Relaxed surfaces of La6Mg23Bi (Fm-3m)

Miller indices refer to the conventional cell with roughly a = 14.8 Å. A slab's termination, or an adsorbate's site, needn't be the most stable one. Unless it was free, the lattice is the bulk crystal's, which may come from another functional.

A (100) slab (2 Bi, 12 La and 46 Mg atoms), relaxed in r2SCAN with the first 25 atoms held:
60
Lattice="10.415 0 0 0 10.415 0 0 0 28.5387" pbc="T T F"
Mg 5.207 2.619 11.524
Mg 2.619 5.207 11.524
Mg 7.796 5.207 11.524
Mg 5.207 7.796 11.524
Bi 0 0 13.354
Mg 5.207 0 13.354
La 2.29 2.29 13.354
La 8.125 2.29 13.354
Mg 0 5.207 13.354
Mg 5.207 5.207 13.354
La 2.29 8.125 13.354
La 8.125 8.125 13.354
Mg 5.207 2.619 15.185
Mg 2.619 5.207 15.185
Mg 7.796 5.207 15.185
Mg 5.207 7.796 15.185
Mg 3.575 0 15.882
Mg 6.84 0 15.882
Mg 0 3.575 15.882
Mg 0 6.84 15.882
La 0 0 16.593
Mg 2.604 2.604 17.036
Mg 7.811 2.604 17.036
Mg 2.604 7.811 17.036
Mg 7.811 7.811 17.036
Mg 2.41 0 7.958
Mg 8.005 0 7.958
Mg 0 2.41 7.958
Mg 0 8.005 7.958
Mg 5.207 1.551 8.508
Mg 1.551 5.207 8.508
Mg 8.864 5.207 8.508
Mg 5.207 8.864 8.508
La 5.207 5.207 9.309
Mg 2.639 2.639 9.668
Mg 7.776 2.639 9.668
Mg 2.639 7.776 9.668
Mg 7.776 7.776 9.668
La 0 0 10.238
Mg 3.544 0 10.868
Mg 6.871 0 10.868
Mg 0 3.544 10.868
Mg 0 6.871 10.868
La 5.207 5.207 17.641
Mg 5.207 1.647 18.209
Mg 1.647 5.207 18.209
Mg 8.768 5.207 18.209
Mg 5.207 8.768 18.209
Mg 2.616 0 18.88
Mg 7.799 0 18.88
Mg 0 2.616 18.88
Mg 0 7.799 18.88
Mg 0 0 20.518
La 2.936 2.936 20.614
La 7.479 2.936 20.614
La 2.936 7.479 20.614
La 7.479 7.479 20.614
Mg 5.207 0 20.751
Mg 0 5.207 20.751
Bi 5.207 5.207 21.116

A (100) slab (2 Bi, 12 La and 46 Mg atoms), relaxed in r2SCAN with the first 26 atoms held:
60
Lattice="10.415 0 0 0 10.415 0 0 0 29.6715" pbc="T T F"
Mg 0 0 12.657
Mg 5.207 0 12.657
La 2.917 2.917 12.657
La 7.498 2.917 12.657
Mg 0 5.207 12.657
Bi 5.207 5.207 12.657
La 2.917 7.498 12.657
La 7.498 7.498 12.657
Mg 2.589 0 14.487
Mg 7.826 0 14.487
Mg 0 2.589 14.487
Mg 0 7.826 14.487
Mg 5.207 1.633 15.185
Mg 1.633 5.207 15.185
Mg 8.782 5.207 15.185
Mg 5.207 8.782 15.185
La 5.207 5.207 15.896
Mg 2.604 2.604 16.339
Mg 7.811 2.604 16.339
Mg 2.604 7.811 16.339
Mg 7.811 7.811 16.339
La 0 0 16.782
Mg 3.575 0 17.493
Mg 6.84 0 17.493
Mg 0 3.575 17.493
Mg 0 6.84 17.493
Mg 3.645 0 8.02
Mg 6.77 0 8.02
Mg 0 3.645 8.02
Mg 0 6.77 8.02
La 0 0 8.763
Mg 2.548 2.548 9.096
Mg 7.867 2.548 9.096
Mg 2.548 7.867 9.096
Mg 7.867 7.867 9.096
La 5.207 5.207 9.453
Mg 5.207 1.718 10.15
Mg 1.718 5.207 10.15
Mg 8.697 5.207 10.15
Mg 5.207 8.697 10.15
Mg 2.577 0 10.928
Mg 7.838 0 10.928
Mg 0 2.577 10.928
Mg 0 7.838 10.928
Mg 5.207 2.541 18.158
Mg 2.541 5.207 18.158
Mg 7.874 5.207 18.158
Mg 5.207 7.874 18.158
Mg 5.207 5.207 19.606
La 2.277 2.277 19.931
La 8.138 2.277 19.931
La 2.277 8.138 19.931
La 8.138 8.138 19.931
Bi 0 0 20.227
Mg 5.207 0 20.183
Mg 0 5.207 20.183
Mg 5.207 2.916 21.638
Mg 2.916 5.207 21.638
Mg 7.499 5.207 21.638
Mg 5.207 7.499 21.638

A (110) slab (2 Bi, 12 La and 46 Mg atoms), relaxed in r2SCAN with the first 28 atoms held:
60
Lattice="10.415 0 0 0 14.729 0 0 0 24.4224" pbc="T T F"
La 2.29 7.365 10.11
La 8.125 7.365 10.11
Mg 0 1.83 10.409
Mg 2.604 3.682 10.424
Mg 7.811 3.682 10.424
Mg 5.207 5.534 10.439
Mg 5.207 9.195 10.439
Mg 2.604 11.047 10.424
Mg 7.811 11.047 10.424
Mg 0 12.899 10.409
La 2.917 0 10.737
La 7.498 0 10.737
Mg 0 4.837 11.395
Mg 0 9.892 11.395
Mg 0 0 13.027
Bi 5.207 0 13.027
Mg 1.633 2.528 13.027
Mg 8.782 2.528 13.027
La 5.207 3.239 13.027
Mg 2.619 5.534 13.027
Mg 7.796 5.534 13.027
Mg 0 7.365 13.027
Mg 5.207 7.365 13.027
Mg 2.619 9.195 13.027
Mg 7.796 9.195 13.027
La 5.207 11.49 13.027
Mg 1.633 12.201 13.027
Mg 8.782 12.201 13.027
Bi 0 7.365 7.701
Mg 3.575 4.764 7.792
Mg 6.84 4.764 7.792
Mg 3.575 9.965 7.792
Mg 6.84 9.965 7.792
Mg 2.564 1.776 7.872
Mg 7.851 1.776 7.872
La 0 4.194 7.9
La 0 10.535 7.9
Mg 2.564 12.953 7.872
Mg 7.851 12.953 7.872
Mg 0 0 7.953
Mg 5.207 0 8.045
Mg 5.207 7.365 7.953
Mg 5.207 2.524 9.488
Mg 5.207 12.205 9.488
Mg 0 4.856 14.68
Mg 0 9.873 14.68
La 2.808 0 15.172
La 7.607 0 15.172
Mg 2.677 3.696 15.63
Mg 7.738 3.696 15.63
Mg 5.207 5.593 15.607
Mg 5.207 9.136 15.607
Mg 2.677 11.033 15.63
Mg 7.738 11.033 15.63
Mg 0 1.906 15.682
Mg 0 12.823 15.682
La 2.307 7.365 15.779
La 8.108 7.365 15.779
Mg 5.207 2.122 16.343
Mg 5.207 12.607 16.343

A (111) slab (2 Bi, 12 La and 46 Mg atoms), relaxed in r2SCAN with the first 23 atoms held:
60
Lattice="10.415 0 0 -5.2075 9.0196 0 0 0 31.3224" pbc="T T F"
Mg 0 3.024 12.885
Mg -2.589 7.508 12.885
Mg 2.589 7.508 12.885
Mg 0 0 13.815
Mg 2.604 1.503 13.942
Mg 7.811 1.503 13.942
Mg 0 6.013 13.942
Mg 5.207 6.013 13.942
Mg 5.207 3.007 14.068
Mg -2.589 4.519 14.999
Mg 2.589 4.519 14.999
Mg 0 9.002 14.999
La 0 2.645 16.324
La -2.917 7.697 16.324
La 2.917 7.697 16.324
Mg 3.575 2.064 16.734
Mg 6.84 2.064 16.734
Mg 5.207 4.892 16.734
Mg 0 6.013 17.112
Bi 0 0 18.194
Mg 5.207 0 18.194
Mg -2.604 4.51 18.194
Mg 2.604 4.51 18.194
La 2.876 1.66 7.981
La 7.539 1.66 7.981
La 5.207 5.699 7.981
Mg -1.63 5.072 8.16
Mg 1.63 5.072 8.16
Mg 0 7.895 8.16
Mg 0 0 8.706
Mg 0 2.993 9.65
Bi 5.207 3.007 9.632
Mg -2.616 7.523 9.65
Mg 2.616 7.523 9.65
Mg 0 6.013 10.788
Mg 1.646 0.95 11.155
Mg 8.769 0.95 11.155
Mg 5.207 7.119 11.155
La 5.207 0.359 11.518
La 2.915 4.33 11.518
La 7.5 4.33 11.518
Mg 5.207 3.007 19.168
Mg 0 4.128 19.673
Mg -1.633 6.956 19.673
Mg 1.633 6.956 19.673
La 2.294 1.325 20.053
La 8.121 1.325 20.053
La 5.207 6.37 20.053
Mg 5.207 0.015 21.545
Mg 2.617 4.502 21.545
Mg 7.798 4.502 21.545
Mg 5.207 3.007 22.081
Mg 0 6.013 22.267
Mg 0 2.944 22.409
Mg -2.658 7.548 22.409
Mg 2.658 7.548 22.409
Mg 0 0 22.579
Mg 2.721 1.571 23.238
Mg 7.694 1.571 23.238
Mg 5.207 5.878 23.238

A (311) slab (3 Bi, 18 La and 69 Mg atoms), relaxed in r2SCAN with the first 30 atoms held:
90
Lattice="10.415 0 0 -5.2075 17.2713 0 0 0 28.4281" pbc="T T F"
La 0 13.942 12.261
Mg 5.207 10.972 12.418
Mg -3.575 13.639 12.904
Mg 3.575 13.639 12.904
Mg 3.575 2.062 13.036
Mg 6.84 2.062 13.036
Mg 0 7.851 12.97
Mg 5.207 7.851 12.97
Mg -2.604 16.486 12.97
Mg 2.604 16.486 12.97
Mg 5.207 4.729 13.522
La 0 1.759 13.679
La -2.29 10.489 14.214
La 2.29 10.489 14.214
Mg 0 16.872 14.428
Mg 0 5.296 14.561
Mg 2.619 7.07 14.626
Mg 7.796 7.07 14.626
Mg 5.207 15.71 14.652
Mg 2.604 3.925 15.191
Mg 7.811 3.925 15.191
Bi 0 12.561 15.191
Mg 5.207 12.561 15.191
Mg 5.207 9.412 15.729
Mg 2.589 0.78 15.755
Mg 7.826 0.78 15.755
Mg 5.207 2.555 15.821
Mg 0 8.249 15.953
La -2.29 14.633 16.167
La 2.29 14.633 16.167
Mg 5.209 1.588 7.98
La 0.002 4.686 8.021
Mg 3.487 4.091 8.488
Mg 6.933 4.089 8.489
Mg -1.58 9.768 8.647
Mg 1.579 9.768 8.647
Mg 5.209 15.845 8.58
Mg 2.701 6.984 8.662
Mg 7.714 6.985 8.661
Mg -0.001 15.871 8.853
Mg -0.001 12.602 9.208
La 5.206 9.505 9.388
La 2.391 0.955 9.816
La 8.024 0.953 9.816
Mg 0 7.428 9.978
Mg -2.584 14.773 10.058
Mg 2.584 14.771 10.056
Mg 5.207 13.1 10.154
Mg 5.208 6.215 10.297
Bi -0.001 2.97 10.645
Mg -2.631 11.695 10.745
Mg 2.631 11.694 10.746
Mg 5.208 3.11 10.766
Mg 5.208 0.025 11.433
Mg 2.641 8.581 11.37
Mg 7.774 8.581 11.369
Mg 0 10.385 11.395
Mg 5.209 16.043 11.513
La 2.239 5.147 11.683
La 8.176 5.147 11.683
Mg -0.001 3.108 16.846
La 5.209 5.991 16.968
Mg -0.001 0.013 17.24
Mg -1.583 5.776 17.347
Mg 1.584 5.775 17.347
Mg 5.208 0.003 17.367
Mg 2.63 8.607 17.409
Mg 7.786 8.608 17.408
Mg 3.597 11.485 17.466
Mg 6.819 11.485 17.465
La -0.001 11.204 18.073
Mg 5.207 14.294 18.162
La 2.912 2.686 18.592
La 7.501 2.686 18.591
Mg 0 14.754 18.944
Mg 5.207 8.958 19.009
Mg -2.749 16.547 19.089
Mg 2.748 16.546 19.09
Mg 0.002 7.933 19.161
Mg -2.558 13.338 19.573
Mg 2.558 13.339 19.575
Mg -0.001 4.626 19.708
Mg -0.001 1.37 19.94
Mg -2.566 10.186 20.106
Mg 2.564 10.185 20.106
Bi 5.208 4.386 20.198
Mg 5.207 11.867 20.213
Mg 5.208 0.547 20.254
La 2.957 6.637 20.357
La 7.459 6.638 20.357
